Relaxed point defects in Ca5Ge2N6 (C2/c)

Each is one defect in a periodic cell, named by the atoms that it adds and removes. Nearby atoms may have rearranged, and its site needn't be the most stable one. Unless it was free, the lattice is the bulk crystal's, which may come from another functional.

One interstitial N atom (Ca30Ge12N37, charge -1), loosely relaxed in r2SCAN:
79
Lattice="10.1707 0 0.089 5.0854 9.0006 0.0445 -2.2455 0 12.7919" pbc="T T T"
Ca 10.916 1.359 0.1
Ca 4.419 1.543 0.074
Ca 10.868 7.495 0.256
N 7.796 6.415 0.849
N 7.755 0.313 0.949
N 2.804 3.388 0.915
Ge 7.761 2.274 1.095
Ge 12.866 5.338 1.115
Ge 7.888 8.313 1.175
N 9.394 2.81 1.738
N 4.325 5.885 1.658
N 9.498 8.762 1.921
N 6.292 2.876 2.074
N 11.394 5.858 2.121
N 6.354 8.849 2.109
Ca 11.268 3.561 2.832
Ca 6.211 6.558 2.763
Ca 6.195 0.639 2.922
Ca 4.475 3.786 3.155
Ca 9.639 0.757 3.251
Ca 9.731 6.769 3.461
Ca 2.946 0.566 3.735
Ca 8.018 3.592 3.715
Ca 13.128 6.637 3.723
N 2.784 2.873 4.44
N 7.889 5.866 4.504
N 12.999 8.88 4.59
N 4.764 5.765 4.747
N 9.849 2.779 4.826
N 9.867 8.816 4.944
Ge 1.308 2.272 5.398
Ge 6.389 5.251 5.425
Ge 11.513 8.295 5.544
N 1.384 0.316 5.617
N 6.478 3.297 5.66
N 11.508 6.324 5.659
Ca 3.217 4.504 6.324
Ca 8.368 1.503 6.459
Ca 4.735 7.544 6.497
Ca 8.29 7.501 6.491
Ca 4.734 1.552 6.597
Ca 9.787 4.531 6.589
N 1.487 2.773 7.252
N 6.558 5.746 7.273
N 11.714 8.736 7.404
Ge 1.546 0.809 7.469
Ge 6.654 3.793 7.508
Ge 11.702 6.769 7.529
N 3.165 6.227 8.061
N 3.158 0.287 8.163
N 8.279 3.29 8.193
N 0.013 0.224 8.331
N 5.177 3.168 8.46
N 10.198 6.176 8.453
Ca -0.076 2.442 9.224
Ca 4.995 5.434 9.202
Ca 10.046 8.415 9.331
Ca 3.34 8.295 9.548
Ca 3.452 2.266 9.749
Ca 8.507 5.3 9.803
Ca 1.738 5.364 9.991
Ca 6.854 2.454 10.135
Ca 6.715 8.514 10.242
N 6.674 0.176 10.851
N 1.652 3.144 10.872
N 6.672 6.156 10.878
N 3.608 0.201 11.249
N 3.55 5.894 11.166
N 8.708 3.219 11.294
N 4.598 8.444 11.574
Ge 5.107 6.611 11.805
Ge 5.242 0.732 11.876
Ge 0.181 3.724 11.851
N 5.234 2.703 12.034
N 10.322 5.707 12.038
N 0.514 0.215 12.242
Ca 2.211 7.524 12.638
Ca 3.362 4.317 12.839
Ca 7.158 4.555 12.821

One interstitial N atom (Ca30Ge12N37, charge -3), loosely relaxed in r2SCAN:
79
Lattice="10.1707 0 0.089 5.0854 9.0006 0.0445 -2.2455 0 12.7919" pbc="T T T"
Ca 9.467 4.542 0.14
Ca 4.743 1.703 0.212
Ca 5.828 4.503 0.208
N 2.328 1.76 0.63
N 3.463 3.967 0.641
Ge 12.899 5.641 0.83
N 7.809 0.353 0.897
Ge 7.599 8.953 0.914
N 7.683 5.877 0.981
Ge 7.726 2.275 1.133
N 9.352 8.743 1.588
N 9.361 2.771 1.789
N 11.261 5.714 1.814
N 4.172 6.286 1.754
N 6.224 2.732 2.121
N 6.275 8.798 2.201
Ca 11.529 3.311 2.41
Ca 6.115 0.431 2.844
Ca 6.136 6.608 2.759
Ca 9.32 6.611 2.796
Ca 4.431 3.819 3.089
Ca 9.519 0.643 3.223
Ca 2.91 0.497 3.672
Ca 8.045 3.551 3.71
Ca 12.96 6.47 3.71
N 2.72 2.829 4.322
N 7.829 5.813 4.455
N 12.896 8.746 4.562
N 4.68 5.677 4.754
N 9.818 8.687 4.823
N 9.749 2.638 4.916
Ge 1.271 2.209 5.331
Ge 6.335 5.195 5.376
Ge 11.42 8.123 5.512
N 1.419 0.241 5.615
N 6.46 3.243 5.67
N 11.542 6.196 5.78
Ca 8.265 7.44 6.333
Ca 8.237 1.454 6.405
Ca 3.214 4.446 6.354
Ca 4.719 7.473 6.518
Ca 4.766 1.437 6.602
Ca 9.82 4.496 6.608
N 1.539 2.7 7.193
N 6.522 5.74 7.213
N 11.593 8.662 7.359
Ge 1.583 0.748 7.453
Ge 6.652 3.812 7.496
Ge 11.759 6.706 7.619
N 3.202 0.211 8.137
N 3.254 6.242 8.124
N 8.264 3.278 8.185
N 0.065 0.164 8.39
N 5.178 3.19 8.458
N 10.313 6.044 8.564
Ca -0.069 2.456 9.143
Ca 5.089 5.467 9.281
Ca 10.095 8.312 9.382
Ca 3.465 2.219 9.685
Ca 3.474 8.199 9.742
Ca 6.883 2.567 10.111
Ca 8.755 5.33 10.117
Ca 1.768 5.265 10.225
Ca 6.761 8.569 10.243
N 6.782 0.305 10.82
N 1.587 2.844 10.76
N 6.826 6.243 11.014
N 3.642 0.269 11.184
N 3.693 5.983 11.177
N 8.759 3.267 11.408
Ge 5.28 0.751 11.83
N 10.433 6.354 11.882
Ge 5.254 6.581 12.038
N 4.885 8.428 11.951
N 5.256 2.703 12.057
Ge 0.285 3.051 12.086
Ca 2.231 7.592 12.662
Ca 8.14 1.366 12.776
Ca 8.554 7.494 12.804

One interstitial N atom (Ca30Ge12N37, charge +2, atomic moments summing to 0.7 μB), loosely relaxed in r2SCAN:
79
Lattice="10.1707 0 0.089 5.0854 9.0006 0.0445 -2.2455 0 12.7919" pbc="T T T"
Ca 0.84 1.535 0.158
N 7.729 0.22 0.809
N 2.453 3.319 0.829
Ge 8.022 2.051 1.009
N 7.847 6.344 0.952
Ge 7.747 8.28 1.065
Ge 12.858 5.249 1.183
N 9.44 8.784 1.627
N 5.238 2.35 1.677
N 4.363 5.663 1.74
N 9.41 2.75 1.86
N 11.414 5.946 2.134
N 6.327 8.876 2.074
N 6.318 2.627 2.221
Ca 6.276 0.173 2.734
Ca 6.164 6.585 2.828
Ca 11.25 3.654 2.943
Ca 9.514 6.694 3.166
Ca 3.016 0.695 3.571
Ca 9.819 0.688 3.601
Ca 4.595 3.831 3.566
Ca 8.039 3.467 3.847
Ca 13.104 6.527 3.82
N 2.799 2.917 4.493
N 7.885 5.772 4.497
N 12.982 8.822 4.546
N 9.86 8.726 4.733
N 9.875 2.816 4.91
N 4.787 5.848 4.854
N 1.313 0.337 5.516
Ge 1.342 2.308 5.451
Ge 6.405 5.283 5.49
Ge 11.468 8.225 5.475
N 6.31 3.311 5.602
N 11.55 6.277 5.709
Ca 8.333 7.501 6.328
Ca 8.351 1.386 6.541
Ca 4.729 1.498 6.467
Ca 3.224 4.488 6.48
Ca 9.768 4.588 6.542
Ca 4.669 7.502 6.582
N 1.582 2.704 7.314
N 11.631 8.731 7.312
Ge 1.512 0.728 7.393
N 6.622 5.695 7.356
Ge 6.588 3.72 7.47
Ge 11.715 6.776 7.548
N 3.136 0.173 8.022
N 8.22 3.189 8.112
N 3.167 6.271 8.164
N 0.015 0.192 8.354
N 5.102 3.14 8.425
N 10.217 6.166 8.476
Ca -0.084 2.483 9.174
Ca 10.079 8.454 9.205
Ca 4.979 5.389 9.274
Ca 3.238 2.263 9.414
Ca 8.378 5.259 9.52
Ca 3.43 8.279 9.739
Ca 6.841 8.34 9.981
Ca 6.84 2.414 10.08
Ca 1.713 5.525 10.056
N 6.666 0.151 10.836
N 1.645 3.243 10.862
N 6.726 6.128 10.908
N 3.542 0.232 11.101
N 8.67 3.275 11.189
N 3.617 6.201 11.241
Ge 5.163 0.733 11.751
Ge 0.11 3.833 11.778
Ge 5.254 6.724 11.874
N 5.234 8.696 11.988
N 5.276 2.702 12.124
N 10.43 5.765 12.128
Ca 1.932 1.406 12.497
Ca 3.319 4.377 12.691
Ca 7.126 4.494 12.751
Ca 8.603 7.362 12.808
Ca 2.065 7.526 12.77

One interstitial N atom (Ca30Ge12N37, charge -2, atomic moments summing to 0.8 μB), loosely relaxed in r2SCAN:
79
Lattice="10.1707 0 0.089 5.0854 9.0006 0.0445 -2.2455 0 12.7919" pbc="T T T"
Ca 9.449 4.534 0.134
Ca 4.781 1.692 0.171
Ca 5.842 4.508 0.219
N 2.328 1.84 0.661
N 3.408 3.83 0.783
N 7.799 0.326 0.887
Ge 12.842 5.574 0.865
Ge 7.629 8.97 0.921
N 7.685 5.894 0.987
Ge 7.724 2.254 1.132
N 9.358 8.761 1.59
N 4.203 6.121 1.703
N 9.352 2.761 1.787
N 11.25 5.705 1.86
N 6.227 2.725 2.111
N 6.239 8.817 2.13
Ca 11.455 3.333 2.521
Ca 6.125 0.433 2.841
Ca 6.145 6.608 2.754
Ca 9.332 6.629 2.831
Ca 4.454 3.791 3.135
Ca 9.538 0.679 3.273
Ca 2.903 0.494 3.682
Ca 8.032 3.561 3.702
Ca 12.979 6.463 3.717
N 2.741 2.814 4.353
N 7.824 5.831 4.447
N 12.905 8.743 4.544
N 4.688 5.698 4.748
N 9.821 8.683 4.806
N 9.776 2.67 4.883
Ge 1.281 2.219 5.349
Ge 6.339 5.215 5.381
Ge 11.426 8.127 5.498
N 1.395 0.248 5.602
N 6.459 3.26 5.661
N 11.557 6.2 5.769
Ca 8.267 7.443 6.34
Ca 8.243 1.464 6.403
Ca 3.231 4.451 6.37
Ca 4.71 7.483 6.521
Ca 4.765 1.452 6.562
Ca 9.823 4.514 6.597
N 1.531 2.705 7.208
N 6.523 5.747 7.22
N 11.607 8.673 7.339
Ge 1.576 0.746 7.443
Ge 6.651 3.818 7.492
Ge 11.765 6.717 7.608
N 3.201 0.218 8.114
N 3.248 6.241 8.137
N 8.264 3.282 8.181
N 0.068 0.17 8.39
N 5.176 3.192 8.452
N 10.309 6.07 8.555
Ca -0.064 2.462 9.125
Ca 5.092 5.47 9.29
Ca 10.104 8.346 9.332
Ca 3.454 2.221 9.647
Ca 3.482 8.212 9.744
Ca 6.879 2.545 10.098
Ca 8.738 5.325 10.087
Ca 1.786 5.296 10.183
Ca 6.78 8.54 10.208
N 6.782 0.278 10.828
N 1.605 2.899 10.778
N 6.822 6.248 11.023
N 3.644 0.253 11.166
N 3.688 6.03 11.199
N 8.745 3.257 11.397
Ge 5.278 0.74 11.821
N 10.422 6.236 11.919
Ge 0.264 3.068 12.034
N 4.93 8.491 11.954
N 5.249 2.689 12.057
Ge 5.258 6.616 12.05
Ca 2.202 7.558 12.668
Ca 8.131 1.354 12.804
Ca 8.542 7.479 12.793

One interstitial Ca atom (Ca31Ge12N36, charge +2), loosely relaxed in r2SCAN:
79
Lattice="10.1707 0 0.089 5.0854 9.0006 0.0445 -2.2455 0 12.7919" pbc="T T T"
Ca 10.727 1.401 0.12
Ca 5.671 4.311 0.126
N 2.654 3.226 0.845
N 7.796 0.276 0.854
N 7.776 6.306 0.965
Ge 7.727 2.231 1.14
Ge 7.834 8.243 1.06
Ge 12.858 5.191 1.16
N 9.533 8.795 1.487
N 4.3 5.73 1.738
N 9.359 2.771 1.795
N 11.38 5.84 2.067
N 6.251 2.787 2.158
N 6.574 8.977 2.25
Ca 3.368 1.661 2.408
Ca 6.261 0.449 2.748
Ca 6.117 6.567 2.718
Ca 11.148 3.661 2.904
Ca 9.62 6.771 3.151
Ca 9.684 0.794 3.379
Ca 8.019 3.687 3.722
Ca 4.81 3.849 3.67
Ca 13.097 6.539 3.768
Ca 7.633 8.665 4.439
N 2.864 2.735 4.468
N 7.806 6.157 4.49
N 12.993 8.821 4.509
N 9.887 8.772 4.706
N 9.884 2.974 4.834
N 4.774 5.905 4.905
Ge 1.305 2.323 5.398
Ge 11.495 8.243 5.434
Ge 6.442 5.473 5.542
N 0.826 0.459 5.633
N 6.422 3.467 5.567
N 11.489 6.291 5.718
Ca 4.74 1.508 6.368
Ca 8.42 1.461 6.387
Ca 3.313 4.478 6.496
Ca 4.532 7.618 6.563
Ca 9.943 4.427 6.699
Ca 8.754 7.18 6.73
N 1.545 2.709 7.291
N 11.698 8.735 7.275
Ge 1.489 0.715 7.407
Ge 6.672 3.759 7.443
N 6.769 5.726 7.412
Ge 11.756 6.795 7.552
N 3.19 0.173 7.863
N 8.273 3.174 8.132
N 3.181 6.228 8.161
N 5.131 3.172 8.334
N 0.127 0.097 8.492
N 10.228 6.239 8.503
Ca -0.118 2.328 9.247
Ca 10.216 8.572 9.223
Ca 3.273 2.278 9.345
Ca 5.036 5.397 9.264
Ca 8.503 5.202 9.711
Ca 3.523 8.237 9.842
Ca 6.969 8.225 9.919
Ca 6.826 2.453 10.071
Ca 1.777 5.417 10.053
N 1.611 3.131 10.78
N 6.775 0.193 10.887
N 6.74 6.08 10.932
N 3.682 0.2 11.022
N 8.678 3.185 11.26
N 3.616 6.134 11.255
Ge 5.259 0.775 11.818
Ge 0.151 3.711 11.791
Ge 5.247 6.679 11.882
N 5.222 8.651 11.995
N 5.281 2.712 12.079
N 10.427 5.652 12.091
Ca 2.081 1.333 12.312
Ca 1.978 7.417 12.678
Ca 7.112 4.466 12.8
Ca 8.692 7.382 12.846

One interstitial Ge atom (Ca30Ge13N36, charge +4), loosely relaxed in r2SCAN:
79
Lattice="10.1707 0 0.089 5.0854 9.0006 0.0445 -2.2455 0 12.7919" pbc="T T T"
Ca 0.979 1.526 0.149
N 7.651 0.25 0.944
N 2.494 3.617 0.945
N 8.004 6.325 0.919
Ge 12.819 5.563 1.01
Ge 7.628 2.244 1.148
Ge 7.991 8.23 1.201
N 4.291 5.967 1.609
N 9.334 2.684 1.707
N 6.176 2.981 2.019
N 11.45 6.453 1.983
N 9.68 8.882 1.985
Ge 11.534 8.375 2.134
N 6.442 8.817 2.062
Ca 6.228 6.466 2.76
Ca 11.144 3.609 2.887
Ca 4.228 3.912 2.853
Ca 9.566 0.705 3.17
Ca 9.619 6.698 3.561
Ca 7.994 3.556 3.698
Ca 5.526 1.542 3.813
Ca 13.152 6.545 3.809
N 12.345 8.824 3.829
Ca 2.727 0.38 3.859
N 2.77 2.752 4.318
N 7.858 5.753 4.539
N 4.764 5.741 4.745
N 9.824 2.748 4.768
N 9.618 8.722 5.129
Ge 1.284 2.236 5.349
Ge 6.35 5.138 5.42
Ge 11.337 8.193 5.382
N 11.454 6.262 5.508
N 1.089 0.292 5.611
N 6.311 3.163 5.61
Ca 3.377 4.294 6.332
Ca 9.824 4.459 6.53
Ca 8.603 1.384 6.591
Ca 8.301 7.306 6.601
Ca 4.83 7.356 6.637
Ca 4.745 1.359 6.825
N 11.979 8.625 7.119
N 1.513 2.697 7.205
N 6.542 5.579 7.293
Ge 1.521 0.753 7.429
Ge 11.77 6.665 7.392
Ge 6.643 3.628 7.472
N 3.179 6.1 8.039
N 3.124 0.178 8.143
N 8.302 3.168 8.117
N 10.235 6.169 8.347
N 0.03 0.194 8.414
N 5.21 3.045 8.514
Ca -0.005 2.459 9.235
Ca 5.029 5.348 9.257
Ca 10.055 8.313 9.347
Ca 3.314 8.226 9.462
Ca 8.459 5.2 9.565
Ca 3.425 2.244 9.725
Ca 1.787 5.467 9.998
Ca 6.789 8.457 10.041
Ca 6.931 2.344 10.099
N 6.752 6.136 10.849
N 6.71 0.102 10.885
N 1.727 3.247 10.992
N 3.605 0.158 11.17
N 8.754 3.21 11.238
N 3.684 6.323 11.188
Ge 5.221 0.681 11.822
Ge 0.166 3.855 11.821
N 10.318 5.818 11.94
Ge 5.322 6.794 11.873
N 5.196 2.611 12.061
N 5.611 8.741 12.175
Ca 8.314 7.167 12.453
Ca 2.276 1.476 12.748
Ca 7.028 4.328 12.678
Ca 3.462 4.441 12.738
Ca 2.242 7.622 12.677

One interstitial Ge atom (Ca30Ge13N36, charge +2), loosely relaxed in r2SCAN:
79
Lattice="10.1707 0 0.089 5.0854 9.0006 0.0445 -2.2455 0 12.7919" pbc="T T T"
Ca 10.661 1.391 0.134
N 2.886 3.184 0.737
N 7.69 0.241 0.819
N 8.068 6.538 1.025
Ge 7.754 8.44 1.049
Ge 7.678 2.189 1.069
Ge 12.91 5.208 1.196
N 4.336 0.25 1.276
N 9.28 2.746 1.796
N 4.339 5.753 1.782
Ge 4.124 2.077 1.911
N 6.133 2.745 2.051
N 11.376 5.698 2.103
N 6.348 8.952 2.114
Ca 6.265 0.373 2.763
Ca 6.187 6.611 2.817
Ca 11.271 3.457 2.888
Ca 9.564 6.628 3.206
Ca 9.703 0.741 3.494
Ca 7.978 3.582 3.726
Ca 4.744 3.782 3.848
Ca 13.108 6.473 3.82
Ca 2.821 0.557 3.916
N 7.869 5.895 4.511
N 12.968 8.799 4.504
N 2.797 2.923 4.711
N 9.868 8.681 4.662
N 9.826 2.927 4.847
N 4.789 5.891 4.959
Ge 11.475 8.206 5.428
Ge 1.235 2.39 5.512
N 1.038 0.433 5.561
N 6.41 3.38 5.64
Ge 6.445 5.401 5.564
N 11.515 6.276 5.751
Ca 4.774 1.526 6.436
Ca 8.306 1.482 6.412
Ca 3.177 4.535 6.541
Ca 8.6 7.365 6.486
Ca 9.761 4.549 6.618
Ca 4.61 7.608 6.59
N 11.631 8.775 7.24
Ge 1.509 0.728 7.383
N 1.439 2.721 7.387
N 6.741 5.737 7.439
Ge 6.626 3.764 7.505
Ge 11.715 6.833 7.573
N 3.21 0.229 7.869
N 8.226 3.176 8.174
N 3.148 6.322 8.228
N 5.101 3.179 8.389
N 0.154 0.084 8.475
N 10.174 6.278 8.487
Ca -0.129 2.354 9.186
Ca 10.193 8.583 9.182
Ca 3.223 2.297 9.287
Ca 4.968 5.381 9.335
Ca 8.472 5.193 9.653
Ca 7.041 8.07 9.71
Ca 3.568 8.276 9.911
Ca 6.802 2.458 10.127
Ca 1.737 5.569 10.08
N 1.613 3.262 10.675
N 6.748 0.178 10.892
N 3.627 0.113 10.977
N 6.745 6.068 10.958
N 8.683 3.201 11.313
N 3.652 6.128 11.352
Ge 0.171 3.767 11.731
Ge 5.186 0.724 11.777
Ca 1.831 1.248 11.925
Ge 5.294 6.713 11.941
N 5.223 2.673 12.032
N 5.127 8.671 11.956
N 10.425 5.677 12.15
Ca 3.307 4.241 12.775
Ca 8.592 7.394 12.815
Ca 2.024 7.469 12.799
Ca 7.149 4.497 12.863

One interstitial Ge atom (Ca30Ge13N36, charge +3, atomic moments summing to 0.7 μB), loosely relaxed in r2SCAN:
79
Lattice="10.1707 0 0.089 5.0854 9.0006 0.0445 -2.2455 0 12.7919" pbc="T T T"
Ca 10.601 1.37 0.107
N 7.652 0.237 0.821
N 2.902 3.193 0.795
N 8.087 6.582 1.036
Ge 7.633 2.17 1.065
Ge 7.707 8.465 1.054
Ge 12.921 5.228 1.221
N 4.267 0.325 1.353
Ge 4.17 2.143 1.825
N 9.205 2.757 1.811
N 4.353 5.758 1.799
N 6.05 2.737 2.058
N 11.374 5.697 2.1
N 6.304 8.967 2.111
Ca 6.26 0.342 2.778
Ca 6.185 6.634 2.834
Ca 11.242 3.449 2.855
Ca 9.57 6.595 3.228
Ca 9.683 0.748 3.495
Ca 7.974 3.58 3.761
Ca 13.109 6.479 3.834
Ca 2.814 0.495 3.896
Ca 4.765 3.834 3.855
N 7.862 5.898 4.524
N 12.964 8.801 4.513
N 2.831 2.864 4.598
N 9.873 8.667 4.659
N 9.846 2.931 4.834
N 4.79 5.902 4.976
Ge 11.478 8.199 5.437
N 1.053 0.428 5.543
Ge 1.259 2.37 5.462
Ge 6.445 5.416 5.589
N 6.401 3.393 5.65
N 11.521 6.268 5.754
Ca 4.786 1.519 6.428
Ca 8.307 1.473 6.43
Ca 3.2 4.535 6.542
Ca 8.623 7.354 6.491
Ca 9.795 4.542 6.614
Ca 4.613 7.616 6.599
N 11.642 8.765 7.247
N 1.494 2.734 7.33
Ge 1.532 0.735 7.36
Ge 6.634 3.764 7.514
N 6.745 5.742 7.463
Ge 11.726 6.823 7.577
N 3.226 0.229 7.857
N 8.236 3.174 8.18
N 3.161 6.311 8.228
N 5.112 3.174 8.399
N 0.172 0.116 8.464
N 10.186 6.27 8.496
Ca -0.104 2.376 9.171
Ca 10.203 8.582 9.177
Ca 3.239 2.291 9.285
Ca 4.976 5.376 9.344
Ca 8.475 5.19 9.647
Ca 7.06 8.04 9.654
Ca 3.575 8.292 9.902
Ca 6.802 2.455 10.128
Ca 1.744 5.569 10.079
N 1.617 3.252 10.7
N 6.746 0.179 10.912
N 3.615 0.084 10.975
N 6.758 6.078 10.977
N 8.685 3.199 11.345
N 3.666 6.142 11.349
Ge 0.173 3.764 11.744
Ge 5.167 0.709 11.772
Ca 1.818 1.217 11.898
Ge 5.304 6.734 11.947
N 5.184 2.666 12.038
N 5.103 8.687 11.97
N 10.449 5.659 12.169
Ca 3.3 4.263 12.735
Ca 8.588 7.346 12.79
Ca 2.037 7.47 12.806
Ca 7.109 4.491 12.866

One interstitial Ge atom (Ca30Ge13N36, charge +1, atomic moments summing to 0.6 μB), loosely relaxed in r2SCAN:
79
Lattice="10.1707 0 0.089 5.0854 9.0006 0.0445 -2.2455 0 12.7919" pbc="T T T"
Ca 10.825 1.561 0.271
N 7.735 0.189 0.794
N 2.089 3.445 0.77
N 7.976 6.458 1.013
Ge 7.788 2.099 1.141
Ge 7.765 8.38 1.058
Ge 12.786 5.275 1.183
N 4.386 0.039 1.486
Ge 4.57 2.023 1.646
N 4.315 5.63 1.75
N 9.346 2.728 1.846
N 6.347 8.9 2.101
N 11.387 6.03 2.17
N 6.356 2.488 2.311
Ca 6.407 0.134 2.777
Ca 6.15 6.581 2.809
Ca 11.194 3.669 2.942
Ca 9.465 6.743 3.116
Ca 9.779 0.727 3.56
Ca 2.954 0.692 3.714
Ca 4.728 3.779 3.717
Ca 7.994 3.5 3.774
Ca 13.112 6.445 3.841
N 7.893 5.834 4.514
N 2.783 2.968 4.566
N 13.044 8.742 4.605
N 9.882 8.695 4.72
N 9.833 2.843 4.923
N 4.81 5.878 4.911
N 1.258 0.381 5.532
Ge 1.301 2.36 5.477
Ge 6.439 5.356 5.54
Ge 11.486 8.18 5.475
N 6.341 3.362 5.638
N 11.564 6.246 5.77
Ca 8.416 7.483 6.365
Ca 4.775 1.499 6.461
Ca 8.295 1.455 6.466
Ca 3.198 4.518 6.514
Ca 9.739 4.608 6.553
Ca 4.609 7.575 6.577
N 1.554 2.718 7.348
N 11.627 8.747 7.289
Ge 1.534 0.742 7.389
N 6.684 5.737 7.416
Ge 6.592 3.759 7.49
Ge 11.718 6.795 7.595
N 3.198 0.218 7.952
N 8.214 3.191 8.101
N 3.169 6.309 8.221
N 0.111 0.153 8.427
N 5.091 3.169 8.411
N 10.196 6.214 8.5
Ca -0.121 2.467 9.143
Ca 10.145 8.516 9.209
Ca 3.218 2.314 9.335
Ca 4.953 5.375 9.327
Ca 8.41 5.209 9.577
Ca 6.984 8.119 9.775
Ca 3.543 8.302 9.897
Ca 6.8 2.423 10.095
Ca 1.711 5.579 10.114
N 6.704 0.157 10.845
N 1.567 3.292 10.788
N 6.718 6.069 10.932
N 3.592 0.186 11.008
N 8.641 3.254 11.111
N 3.634 6.132 11.326
Ge 5.189 0.737 11.779
Ge 10.207 3.867 11.832
Ge 5.277 6.677 11.934
Ca 1.767 1.263 11.95
N 5.177 8.639 11.966
N 5.273 2.67 12.123
N 10.378 5.807 12.116
Ca 3.342 4.232 12.748
Ca 7.208 4.453 12.823
Ca 8.63 7.429 12.83
Ca 2.045 7.492 12.798

N in place of one Ca atom (Ca29Ge12N37, charge +1), loosely relaxed in r2SCAN:
78
Lattice="10.1707 0 0.089 5.0854 9.0006 0.0445 -2.2455 0 12.7919" pbc="T T T"
Ca 5.667 4.55 0.125
Ca 4.843 8.161 0.129
Ca 11.057 7.581 0.251
N 7.663 0.368 0.817
N 10.563 2.688 0.775
Ge 7.612 2.292 0.859
N 3.179 3.482 0.938
N 7.749 6.244 0.888
Ge 12.916 5.395 1.051
Ge 7.805 8.217 1.071
N 9.404 2.748 1.448
N 4.307 6.125 1.566
N 9.464 8.753 1.699
N 6.426 2.936 2.088
N 11.398 5.786 2.075
N 6.387 8.726 2.146
Ca 6.209 0.613 2.83
Ca 11.431 3.478 2.792
Ca 6.249 6.477 2.821
Ca 4.503 3.734 3.085
Ca 9.717 6.714 3.365
Ca 9.8 0.614 3.455
Ca 2.991 0.517 3.609
Ca 8.049 3.512 3.734
Ca 13.159 6.579 3.714
N 2.887 2.792 4.428
N 12.998 8.84 4.509
N 7.967 5.757 4.562
N 9.947 2.758 4.68
N 4.827 5.646 4.757
N 9.887 8.758 4.816
Ge 1.365 2.218 5.327
N 1.324 0.253 5.501
Ge 6.453 5.155 5.481
Ge 11.519 8.237 5.458
N 11.54 6.264 5.613
N 6.632 3.207 5.742
Ca 3.197 4.455 6.314
Ca 9.798 4.539 6.419
Ca 8.344 7.479 6.364
Ca 8.325 1.407 6.469
Ca 4.718 1.54 6.468
Ca 4.745 7.418 6.545
N 1.463 2.683 7.171
N 6.611 5.653 7.346
N 11.74 8.691 7.3
Ge 1.523 0.704 7.362
Ge 11.729 6.727 7.485
Ge 6.63 3.683 7.591
N 3.141 0.206 8.034
N 3.155 6.171 8.069
N 0.02 0.134 8.3
N 8.225 3.243 8.416
N 10.202 6.196 8.378
N 5.117 3.06 8.452
Ca 0.001 2.407 9.018
Ca 10.106 8.496 9.144
Ca 4.878 5.311 9.273
Ca 8.319 5.476 9.365
Ca 3.348 8.231 9.584
Ca 3.356 2.219 9.682
Ca 6.782 8.358 10.066
Ca 1.559 5.483 10.152
Ca 6.813 2.495 10.294
N 6.654 0.172 10.752
N 1.396 3.03 10.772
N 6.629 6.014 10.809
N 3.551 0.086 11.12
N 3.525 6.204 11.171
Ge 5.175 0.673 11.714
Ge 5.192 6.667 11.814
N 4.931 2.645 11.858
Ge 0.146 3.538 12.012
N 9.939 5.413 12.014
N 5.286 8.579 12.002
N 8.428 2.814 12.274
Ca 2.067 1.43 12.68
Ca 7.337 4.949 12.857

N in place of one Ca atom (Ca29Ge12N37, charge +3), loosely relaxed in r2SCAN:
78
Lattice="10.1707 0 0.089 5.0854 9.0006 0.0445 -2.2455 0 12.7919" pbc="T T T"
Ca 10.948 1.466 0.136
Ca 4.382 1.569 0.109
Ca 9.51 4.579 0.09
Ca 10.866 7.469 0.214
N 2.616 3.244 0.836
N 7.798 6.297 0.948
N 7.727 0.284 0.98
Ge 7.698 2.278 1.048
Ge 12.774 5.201 1.028
Ge 7.729 8.259 1.102
N 4.223 5.742 1.639
N 9.332 2.796 1.684
N 9.338 8.806 1.793
N 6.229 2.855 2.021
N 11.297 5.786 2.017
N 6.23 8.795 2.059
Ca 6.096 6.5 2.728
Ca 11.205 3.504 2.789
Ca 6.076 0.606 2.865
Ca 9.416 0.687 2.949
Ca 4.378 3.699 3.054
Ca 9.549 6.754 3.195
Ca 8.012 3.691 3.555
Ca 13.018 6.522 3.614
Ca 2.824 0.472 3.707
N 2.705 2.762 4.351
N 7.839 5.933 4.479
N 12.919 8.783 4.465
N 4.748 5.703 4.747
N 9.747 2.843 4.797
N 9.788 8.701 4.905
Ge 1.195 2.281 5.302
Ge 6.403 5.274 5.375
Ge 11.452 8.18 5.465
N 6.511 3.237 5.653
N 11.665 6.266 5.732
N 1.138 0.35 5.858
Ca 8.215 1.504 6.031
Ca 3.178 4.533 6.233
Ca 4.458 7.555 6.22
Ca 4.783 1.428 6.54
Ca 8.233 7.475 6.499
Ca 9.958 4.622 6.57
N 1.596 2.923 7.108
N 6.69 5.617 7.298
N 11.749 8.778 7.293
Ge 1.789 1.127 7.433
Ge 6.4 3.798 7.397
Ge 11.824 6.835 7.587
N 3.33 6.37 8.11
N 3.155 0.314 8.224
N 8.862 2.793 8.261
N 10.304 6.216 8.476
N 5.318 3.043 8.571
N 9.435 1.844 8.65
N -0.076 0.894 8.831
Ca 5.095 5.44 9.302
Ca 10.17 8.45 9.32
Ca 3.568 2.254 9.948
Ca 3.464 8.206 9.912
Ca 1.849 5.311 9.994
Ca 8.734 5.38 10.048
Ca 6.926 2.403 10.259
Ca 6.887 8.568 10.255
N 6.773 0.132 10.943
N 6.768 6.236 10.876
N 1.872 3.185 11.045
N 3.672 0.137 11.242
N 3.667 6.177 11.2
N 8.69 3.26 11.285
Ge 0.228 3.631 11.718
Ge 5.285 0.67 11.912
Ge 5.288 6.716 11.892
N 5.213 2.64 11.979
N 10.339 5.673 11.973
N 5.224 8.682 12.034
Ca 3.484 4.404 12.812
Ca 2.085 7.468 12.762
